Relaxed structures: amorphous Zr45Al44Hf11 oxide

A learned potential made each cell by melting and quenching, and DFT then relaxed it at 0 K.

A cell of the glass, with its volume free (Al16Hf4O64Zr16), relaxed in r2SCAN+rVV10:
100
Lattice="10.4912 0 0 0 10.4912 0 0 0 10.4912" pbc="T T T"
Zr 7.494 2.019 0.207
O 3.704 3.686 0.174
O 7.117 10.383 0.338
O 2.011 1.307 0.618
O 8.671 5.144 0.569
O 3.616 6.647 0.661
O 1.782 8.445 0.729
O 0.767 3.682 0.943
Al 4.264 5.11 1.069
O 9.335 1.728 1.211
O 6.013 5.227 1.245
O 8.928 8.656 1.206
Al 1.616 10.137 1.174
Hf 2.415 2.857 1.735
Al 3.239 8.008 1.761
Zr 6.909 8.898 1.89
Zr 10.197 5.176 1.969
O 6.906 2.682 2.14
O 0.152 7.009 2.107
O 3.19 9.776 2.128
Al 7.008 4.414 2.431
O 5.123 7.892 2.383
O 3.637 4.394 2.589
O 0.528 10.189 2.63
Al 9.966 1.143 2.764
O 5.877 0.025 2.921
Zr 9.845 8.54 3.05
O 8.531 10.306 3.093
O 3.665 1.864 3.219
O 8.473 5.025 3.154
O 1.096 2.174 3.297
O 2.733 7.109 3.318
Al 4.152 0.008 3.376
O 7.839 7.739 3.466
O 9.051 2.156 3.929
O 0.424 4.932 3.859
O 6.075 4.961 3.889
Zr 7.234 1.125 3.991
Zr 4.565 7.074 4.153
Hf 4.537 3.606 4.283
Al 2.269 1.555 4.556
Zr 7.784 6.122 4.826
O 0.229 7.698 4.782
O 2.98 10.453 4.759
O 4.939 8.992 4.915
O 5.834 2.194 5.09
O 3.718 5.235 5.139
Hf 1.665 6.098 5.053
Zr 10.098 3.329 5.218
O 7.339 0.032 5.714
O 3.436 2.483 5.69
O 6.023 6.794 5.673
O 0.987 1.652 5.835
O 1.363 4.16 5.875
O 8.678 4.675 5.917
O 3.251 7.437 5.904
Al 3.357 9.29 6.105
O 8.303 7.699 6.225
Zr 6.441 8.764 6.413
Al 5.047 1.709 6.711
O 8.924 2.309 6.714
Zr 10.242 8.158 6.755
O 1.675 9.405 6.829
O 5.929 4.42 6.871
O 0.802 6.416 6.938
Al 0.772 0.382 7.037
O 9.672 10.175 6.954
Zr 4.623 5.945 7.119
O 4.631 10.431 7.107
Al 8.163 0.699 7.304
Zr 2.181 3.031 7.375
Hf 7.64 3.66 7.61
O 6.626 1.727 7.676
O 3.02 4.884 7.815
O 5.075 7.956 7.816
O 4.08 2.456 8.064
O 7.271 9.612 8.178
O 1.288 1.405 8.353
Al 1.553 5.679 8.41
O 0.679 4.024 8.531
O 8.338 5.44 8.506
O 2.433 7.239 8.859
O 10.133 8.169 8.861
O 8.793 0.879 9.138
O 5.082 5.929 9.195
Zr 5.51 10.22 9.196
Al 4.841 2.97 9.539
O 8.98 3.148 9.499
Al 9.722 4.785 9.512
Al 4.076 7.429 9.54
O 6.502 3.656 9.559
O 0.502 5.99 9.933
Al 1.024 7.677 9.893
Zr 8.84 9.436 9.867
Zr 0.114 1.84 10.002
Zr 6.99 5.905 10.018
O 5.393 1.458 10.229
O 4.358 9.05 10.176
O 0.192 10.29 10.398
O 6.952 7.817 10.485

A cell of the glass, with its volume free (Al16Hf4O64Zr16), relaxed in r2SCAN+rVV10:
100
Lattice="10.44 0 0 0 10.44 0 0 0 10.44" pbc="T T T"
O 6.908 3.014 0.082
O 5.938 8.424 0.067
O 5.217 0.566 0.189
O 3.354 3.011 0.259
O 9.982 5.59 0.284
O 3.146 9.449 0.441
Al 3.249 1.157 0.467
Al 7.526 9.09 0.621
Zr 8.174 4.298 0.725
O 4.125 6.415 0.735
O 9.756 9.38 0.672
Al 1.224 9.606 0.725
O 1.42 1.02 0.905
O 6.739 5.745 1.004
O 1.363 7.743 1.148
Hf 9.818 7.353 1.24
Zr 3.254 4.68 1.365
O 9.006 2.738 1.759
O 1.392 4.186 1.936
O 7.808 7.804 1.913
Zr 3.404 7.966 1.947
Al 5.527 0.513 2.003
O 3.858 1.192 2.087
Zr 0.544 2.275 2.204
O 7.349 10.204 2.23
O 6.415 1.96 2.604
O 9.52 5.853 2.646
Al 6.857 6.375 2.732
O 2.013 9.622 2.708
Al 8.145 1.495 2.832
O 4.298 4.218 3.002
O 2.674 6.298 2.976
O 4.709 9.438 2.999
O 9.813 0.792 3.071
O 5.167 6.868 3.097
O 9.903 8.466 3.171
Al 8.198 8.933 3.331
Al 3.229 0.409 3.514
O 7.241 4.779 3.566
Zr 0.82 5.521 3.569
O 1.795 1.631 3.765
O 10.428 3.575 3.96
Zr 5.639 3.072 4.146
Zr 0.591 9.844 4.149
Al 3.928 5.666 4.283
O 7.138 7.835 4.338
Al 5.347 8.258 4.314
O 4.413 1.44 4.428
O 8.019 2.289 4.58
Hf 8.678 4.299 4.948
O 2.298 4.609 4.915
O 8.528 9.89 4.864
O 1.295 7.99 4.976
O 2.886 10.004 5.121
O 10.043 5.77 5.238
O 4.034 7.356 5.173
O 5.127 4.801 5.324
Zr 1.364 2.837 5.384
O 5.776 9.449 5.657
O 0.413 0.815 5.785
Al 2.818 8.326 5.98
Al 7.515 8.86 6.002
O 5.769 2.428 6.134
Zr 8.815 1.096 6.235
Zr 4.536 0.597 6.276
O 9.923 3.13 6.43
Zr 0.156 7.263 6.525
O 7.676 4.856 6.631
O 2.641 2.019 6.845
O 8.4 7.492 6.801
Zr 5.718 4.229 7.189
O 2.135 7.119 7.182
O 0.109 9.158 7.176
O 8.021 9.998 7.319
O 3.256 9.488 7.405
O 3.768 4.828 7.642
Zr 1.511 0.257 7.736
O 7.896 2.239 7.793
O 5.491 0.204 8.048
O 10.325 6.04 8.098
Al 9.599 2.876 8.216
O 10.036 1.097 8.266
Hf 8.242 6.113 8.26
Al 3.1 6.295 8.363
O 5.031 2.848 8.553
Zr 3.002 3.195 8.689
O 0.834 3.359 8.794
O 6.35 5.7 8.815
O 4.364 7.392 8.868
Hf 9.385 9.595 8.962
O 2.941 1.022 9.132
O 8.873 4.226 9.146
Zr 6.585 1.557 9.232
Zr 4.438 9.423 9.263
Al 0.493 5.008 9.392
O 1.004 9.598 9.365
O 2.252 5.313 9.62
O 8.509 7.752 9.665
O 7.793 0.028 9.946
Al 5.621 6.668 10.173

A cell of the glass, with its volume free (Al16Hf4O66Zr17), relaxed in r2SCAN+rVV10:
103
Lattice="10.6432 0 0 0 10.6432 0 0 0 10.6432" pbc="T T T"
O 10.335 9.909 0.063
Zr 3.938 9.785 0.239
O 6.34 8.9 0.282
Al 0.838 0.538 0.527
O 3.877 4.538 0.645
O 7.659 5.217 0.611
Zr 10.495 5.758 0.55
O 7.866 0.766 0.697
Al 5.801 4.68 0.888
Al 2.458 3.483 0.972
O 5.428 6.458 1.088
Zr 3.392 6.66 1.053
Zr 7.406 7.161 1.098
O 5.287 0.546 1.22
O 6.145 2.941 1.161
O 0.886 3.983 1.492
O 0.636 7.65 1.848
O 3.729 8.564 1.903
O 8.466 8.699 2.037
Hf 7.078 10.242 2.056
O 1.069 0.365 2.317
O 3.07 2.402 2.286
O 9.857 5.545 2.438
Hf 5.113 2.256 2.718
O 9.216 2.682 2.796
Zr 10.427 9.386 2.841
Al 10.401 3.871 2.881
O 2.725 5.958 2.904
O 5.405 4.378 2.981
O 7.321 6.758 3.082
Al 2.36 1.087 3.326
O 8.692 10.577 3.416
O 6.619 1.141 3.513
Zr 0.736 6.467 3.633
O 6.076 9.204 3.61
O 3.853 0.164 3.698
Zr 3.789 8.657 3.916
Al 8.381 1.728 3.952
O 9.929 7.868 4.116
O 0.736 4.453 4.247
O 1.831 8.447 4.194
Zr 3.882 4.886 4.31
Zr 7.147 5.287 4.418
Zr 7.904 8.37 4.447
O 4.635 2.549 4.797
O 7.312 3.196 4.84
O 4.192 6.838 4.818
O 1.941 1.703 4.887
O 0.073 10.149 4.923
O 8.937 5.127 5.075
Zr 5.617 0.237 5.241
O 9.363 1.926 5.418
O 6.875 7.068 5.61
O 2.759 4.119 5.73
O 5.493 4.95 5.734
O 1.074 6.483 5.787
O 4.6 9.163 5.853
O 7.271 9.794 5.901
Al 8.873 3.589 6.01
Al 3.215 2.37 6.136
Al 1.111 4.724 6.137
Zr 0.549 8.466 6.095
Zr 0.446 1.09 6.189
Al 6.063 3.223 6.212
O 9.213 8.177 6.392
O 4.009 0.728 6.725
O 6.392 1.48 6.663
Zr 5.049 6.999 6.708
O 10.431 3.787 6.869
O 1.615 10.038 6.964
O 7.545 3.957 7.25
Al 3.38 9.738 7.218
O 4.579 3.056 7.32
O 3.146 7.953 7.264
Al 7.918 8.861 7.255
O 1.876 2.171 7.372
O 10.048 1.419 7.99
O 1.718 4.87 8.015
O 6.478 8.114 8.019
Al 5.251 1.216 8.069
O 4.186 5.84 8.17
O 0.532 7.91 8.446
Zr 2.228 6.75 8.605
Hf 0.637 3.073 8.73
O 8.716 9.454 8.734
O 4.505 9.956 8.769
Hf 4.047 3.93 9.038
O 6.707 0.384 9.064
Zr 7.873 4.374 9.233
Al 6.195 9.352 9.222
Zr 8.972 0.773 9.573
O 4.916 2.074 9.584
O 7.801 2.522 9.648
O 9.927 4.524 9.615
Al 9.997 8.547 9.597
O 5.879 4.573 9.664
O 2.335 3.109 9.912
O 3.344 7.931 10.089
O 10.633 1.836 10.39
O 9.182 7.222 10.432
O 1.742 6.013 10.534
O 2.432 0.227 10.64
Al 6.384 1.656 10.575

A cell of the glass, with its volume free (Al16Hf4O64Zr16), relaxed in r2SCAN+rVV10:
100
Lattice="10.3825 0 0 0 10.3825 0 0 0 10.3825" pbc="T T T"
Al 3.602 2.109 0.004
O 2.404 0.004 0.296
Hf 0.705 1.178 0.325
O 6.808 2.049 0.305
Al 7.644 3.593 0.45
Zr 8.161 6.563 0.403
Al 0.478 7.844 0.351
O 9.099 4.624 0.66
Al 4.824 4.826 0.704
O 10.311 9.644 0.894
O 4.597 1.076 1.006
O 2.239 2.492 1.096
Al 3.29 7.087 1.093
O 7.751 9.702 1.305
O 4.252 8.481 1.518
O 9.664 7.157 1.635
O 1.705 7.439 1.646
O 10.026 1.782 1.967
O 4.844 3.49 1.953
O 3.911 5.742 2.13
O 6.914 6.498 2.062
Zr 6.293 8.541 2.109
Zr 6.142 1.794 2.239
Hf 3.36 10.247 2.151
O 7.518 3.57 2.3
O 1.092 4.687 2.435
Zr 2.85 3.528 2.777
Zr 9.469 9.978 2.839
O 1.448 0.075 2.911
Zr 9.874 3.423 3.029
O 5.472 10.327 2.996
Al 7.248 5.144 3.097
Zr 0.587 6.599 3.236
O 7.948 1.005 3.304
O 3.547 1.616 3.495
O 8.94 5.389 3.599
O 7.834 8.72 3.57
Al 4.254 6.152 3.914
O 5.359 7.609 4.047
O 1.344 2.874 4.124
O 10.379 8.321 4.103
O 5.949 5.15 4.277
O 2.706 7.02 4.395
O 3.51 9.655 4.386
O 5.93 2.232 4.587
O 3.567 4.506 4.64
Al 4.855 0.566 4.688
O 10.017 0.423 4.773
Zr 1.878 0.893 4.772
O 8.908 3.1 4.808
O 0.609 5.408 5.026
Zr 6.836 8.297 5.246
Zr 8.082 1.124 5.312
Al 2.835 8.414 5.481
O 6.319 10.274 5.538
Hf 5.472 3.803 5.711
Zr 8.978 5.028 5.717
Al 10.293 9.028 5.731
O 8.229 6.866 5.898
O 3.745 1.06 6.036
O 1.565 9.606 6.028
Zr 1.781 4.124 6.053
O 8.613 9.393 6.224
O 1.317 2.187 6.536
O 7.191 4.347 6.61
O 3.777 3.612 7.034
O 0.112 7.742 7.141
O 8.885 1.624 7.222
O 10.237 4.339 7.153
O 6.428 7.937 7.287
O 3.065 7.994 7.261
Al 4.18 1.922 7.448
O 5.912 2.179 7.509
O 2.255 5.46 7.705
Al 0.184 1.741 7.811
Zr 8.469 8.031 7.803
O 5.317 5.528 7.941
Al 1.494 7.053 8.118
Al 6.919 4.821 8.36
Al 3.761 4.867 8.458
O 0.748 0.284 8.601
Hf 2.588 9.81 8.606
Zr 7.445 1.443 8.727
O 8.235 6.027 8.653
O 3.263 1.451 8.797
Zr 5.167 7.725 8.797
O 7.685 9.817 8.757
O 4.544 9.519 8.944
O 8.045 3.508 9.003
Zr 10.037 4.516 9.157
O 0.618 2.778 9.258
O 1.81 8.193 9.493
O 0.543 6.209 9.595
O 9.25 8.129 9.735
O 4.025 3.767 9.839
O 9.123 1.132 9.95
O 3.95 6.277 10.017
Al 8.745 9.796 10.245
O 6.502 7.753 10.306
O 6.479 4.911 10.353

A cell of the glass, with its volume free (Al16Hf4O64Zr16), relaxed in r2SCAN+rVV10:
100
Lattice="10.5951 0 0 0 10.5951 0 0 0 10.5951" pbc="T T T"
Al 5.372 0.232 0.087
Al 9.686 3.572 0.052
O 1.78 5.614 0.102
O 4.161 7.07 0.126
Zr 2.446 0.66 0.328
O 2.085 9.143 0.299
Al 8.483 6.327 0.48
Zr 6.016 3.576 0.584
O 4.189 4.425 0.661
O 5.806 9.155 0.664
O 0.375 0.768 0.844
Zr 9.571 9.794 0.901
O 4.341 1.249 1.14
O 7.189 5.188 1.187
Al 3.193 5.98 1.208
O 1.979 2.617 1.46
O 9.68 3.5 1.809
Al 2.145 8.855 2.063
O 8.032 8.888 2.117
O 9.149 6.321 2.197
O 8.928 0.705 2.272
O 2.798 7.289 2.329
O 0.306 8.947 2.265
O 6.932 3.021 2.351
Al 6.3 9.13 2.366
O 2.732 10.512 2.414
Zr 0.001 1.934 2.573
O 6.019 0.256 2.668
O 2.721 4.97 2.731
Al 4.272 0.856 2.935
Al 2.649 3.276 3.013
Al 8.849 7.765 3.132
Zr 7.991 4.779 3.219
Hf 7.476 1.497 3.469
O 5.619 8.048 3.489
O 4.104 2.542 3.582
Al 0.474 9.382 3.965
O 1.336 2.638 4.057
O 6.175 4.944 4.11
Zr 2.452 6.374 4.233
O 2.004 8.638 4.155
O 7.901 6.894 4.312
O 0.132 0.436 4.389
O 8.994 2.588 4.352
O 9.643 8.594 4.523
O 4.393 0.13 4.612
O 7.529 10.467 4.924
O 6.258 1.996 5.086
O 9.091 4.975 5.09
O 0.75 6.539 5.187
Zr 6.047 7.098 5.255
Zr 5.055 3.71 5.381
O 3.095 4.627 5.389
O 3.889 7.182 5.361
Al 1.284 1.529 5.491
Zr 3.437 9.208 5.485
Al 5.886 0.273 5.608
Zr 9.493 6.869 5.846
Zr 9.201 0.007 5.941
Al 9.512 3.507 6.035
O 2.067 0.066 6.062
O 5.591 9.042 6.078
O 10.381 1.813 6.549
O 5.833 5.407 6.546
O 2.421 2.387 6.638
Al 2.113 4.102 6.765
O 0.349 4.37 6.934
O 7.476 7.328 6.865
O 9.625 9.013 7.03
O 5.164 2.999 7.233
O 8.137 3.67 7.231
O 5.377 0.525 7.368
O 8.285 0.904 7.505
O 3.423 9.344 7.528
Hf 3.167 0.873 7.82
Al 5.356 9.318 7.848
Zr 7.269 5.446 7.924
O 9.393 6.417 7.9
Zr 6.777 2.227 8.188
O 2.459 4.682 8.376
O 1.397 7.337 8.464
O 4.897 7.735 8.537
Hf 8.544 8.407 8.666
Zr 10.12 1.349 8.756
Zr 0.539 5.604 8.813
O 1.449 0.531 8.895
O 6.806 9.32 8.882
O 6.527 4.099 9.295
Zr 2.974 8.17 9.302
O 3.311 2.108 9.465
O 9.401 10.194 9.522
O 4.049 10.269 9.614
O 0.564 3.2 9.701
O 7.226 6.806 9.712
O 8.748 2.391 9.769
O 6.268 1.627 10.098
O 9.489 5.209 10.132
Al 5.733 7.739 10.094
Hf 2.522 3.751 10.199
O 9.288 7.916 10.547

A cell of the glass, with its volume free (Al16Hf4O66Zr17), relaxed in r2SCAN+rVV10:
103
Lattice="10.6578 0 0 0 10.6578 0 0 0 10.6578" pbc="T T T"
O 3.182 4.347 0.188
O 2.789 7.042 0.223
O 10.366 5.497 0.415
O 5.448 6.151 0.429
Al 0.979 6.741 0.514
Hf 6.617 8.067 0.494
O 8.049 2.055 0.573
O 1.242 2.901 0.596
O 4.964 9.238 0.665
Al 8.71 5.733 0.914
Al 3.844 2.764 1.01
O 10.14 0.776 1.175
Hf 9.925 2.791 1.224
O 3.913 1.019 1.422
O 5.412 3.542 1.373
O 0.669 8.075 1.613
Hf 8.171 0.191 1.678
O 8.456 4.235 1.71
Al 1.741 4.133 1.826
O 7.961 7.025 1.778
O 2.843 9.484 1.874
Al 5.356 5.237 1.955
O 1.684 5.836 2.045
Zr 0.718 10.023 1.967
O 6.397 1.004 2.28
Zr 2.875 7.47 2.321
O 6.815 9.174 2.375
Zr 7.05 2.973 2.531
Zr 4.892 10.305 2.539
O 3.083 3.293 2.598
O 9.39 9.599 2.821
O 0.344 3.616 2.856
O 4.504 6.417 2.979
O 8.769 1.816 3.096
O 6.379 4.897 3.367
Zr 8.235 8.063 3.542
O 1.319 0.127 3.705
O 4.209 1.165 4.162
Al 3.216 2.634 4.208
O 9.416 6.294 4.246
O 2.104 7.561 4.175
O 4.455 9.178 4.204
O 6.69 2.536 4.528
Al 0.442 3.729 4.615
Al 5.537 6.021 4.595
O 6.716 7.381 4.76
O 1.639 2.433 5.051
Zr 8.395 1.526 5.23
O 4.015 3.848 5.232
O 7.052 10.424 5.239
O 9.466 3.604 5.287
O 1.364 5.087 5.34
Zr 0.384 6.992 5.295
O 8.931 8.456 5.494
Zr 1.339 0.422 5.605
Zr 5.109 0.12 5.672
Al 5.638 3.301 5.675
O 4.199 6.441 5.729
Zr 3.268 8.273 5.651
O 0.759 8.975 5.754
Zr 8.422 5.325 5.915
O 9.987 0.457 6.015
O 6.351 4.858 6.026
Al 7.196 8.457 6.332
O 3.112 10.267 6.277
O 5.246 1.879 6.664
Al 9.782 9.455 6.703
Hf 2.969 5.093 6.817
O 5.357 8.898 6.751
O 10.017 6.273 6.912
O 7.955 2.19 6.983
O 2.033 7.099 6.983
O 7.383 6.861 7.157
O 8.149 9.446 7.595
O 3.432 3.4 7.897
O 8.393 4.606 7.919
O 0.282 9.403 8.129
O 1.281 1.422 8.191
O 1.296 4.753 8.228
Al 1.516 8.112 8.393
Al 4.792 8.922 8.442
O 4.334 5.837 8.485
Zr 6.525 5.803 8.572
Zr 5.025 2.073 8.658
O 4.619 10.642 8.849
Zr 8.182 2.639 8.922
Zr 10.087 5.427 8.865
O 3.086 8.734 8.853
O 6.262 3.666 9.029
Al 7.953 10.392 9.042
Al 0.35 0.227 9.086
O 9.364 0.779 9.087
O 6.804 1.067 9.052
Zr 1.803 3.044 9.213
O 6.013 7.925 9.212
O 0.551 7.122 9.454
O 9.992 3.419 9.654
O 3.483 1.937 10.015
O 8.031 6.153 9.983
Al 3.868 5.851 10.195
O 1.346 10.4 10.484
Zr 3.359 10.416 10.497
O 7.892 9.599 10.627
